Relaxed surfaces of MnCu2Te3 (Pmmn)

Miller indices refer to the conventional cell with roughly a = 12.0 Å, b = 4.0 Å, c = 6.0 Å. A slab's termination, or an adsorbate's site, needn't be the most stable one. Unless it was free, the lattice is the bulk crystal's, which may come from another functional.

A (001) slab (8 Cu, 4 Mn and 12 Te atoms, net moment 14.5 μB), relaxed in r2SCAN+rVV10:
24
Lattice="3.913 0 0 0 11.9555 0 0 0 24.0485" pbc="T T F"
Te 0 2.08 7.09
Te 0 9.875 7.09
Te 0 5.978 7.27
Mn 0 0 8.69
Cu 1.956 2.091 8.833
Cu 1.956 9.865 8.833
Cu 0 3.897 8.934
Cu 0 8.058 8.934
Mn 1.956 5.978 9.037
Te 1.956 0 10.484
Te 1.956 3.932 10.668
Te 1.956 8.024 10.668
Te 0 2.046 13.381
Te 0 9.91 13.381
Te 0 5.978 13.565
Mn 0 0 15.012
Cu 1.956 2.08 15.114
Cu 1.956 9.875 15.114
Cu 0 3.887 15.216
Cu 0 8.069 15.216
Mn 1.956 5.978 15.359
Te 1.956 0 16.779
Te 1.956 3.897 16.958
Te 1.956 8.058 16.958

A (102) slab (16 Cu, 8 Mn and 24 Te atoms, net moment 28.7 μB), relaxed in r2SCAN+rVV10:
48
Lattice="3.913 0 0 0 24.7106 0 0 0 27.9901" pbc="T T F"
Te 0 19.983 7.12
Te 0 16.193 7.951
Cu 0 22.159 8.478
Mn 1.956 20.49 8.851
Te 0 12.206 8.996
Cu 0 18.433 9.262
Cu 1.956 16.658 9.628
Te 1.956 22.971 9.788
Mn 0 14.608 10.035
Te 0 8.498 10.169
Cu 1.956 12.636 10.686
Te 1.956 18.898 10.931
Te 0 4.695 11
Cu 0 10.933 11.251
Te 1.956 15.079 11.761
Mn 1.956 8.953 11.872
Te 0 0.729 12.042
Cu 0 6.921 12.316
Cu 1.956 5.155 12.689
Te 1.956 11.34 12.937
Mn 0 3.127 13.093
Te 0 21.673 13.167
Cu 1.956 1.12 13.73
Te 1.956 7.408 13.98
Te 0 17.812 14.01
Cu 0 24.1 14.26
Te 1.956 3.547 14.823
Mn 1.956 22.093 14.897
Te 0 13.88 15.053
Cu 0 20.065 15.301
Cu 1.956 18.299 15.674
Te 1.956 24.491 15.948
Mn 0 16.267 16.118
Te 0 10.141 16.229
Cu 1.956 14.287 16.739
Te 1.956 20.525 16.99
Te 0 6.322 17.059
Cu 0 12.584 17.304
Te 1.956 16.722 17.821
Mn 1.956 10.612 17.955
Te 0 2.249 18.203
Cu 0 8.562 18.362
Cu 1.956 6.787 18.728
Te 1.956 13.014 18.994
Mn 0 4.73 19.139
Cu 1.956 3.061 19.512
Te 1.956 9.027 20.039
Te 1.956 5.237 20.871
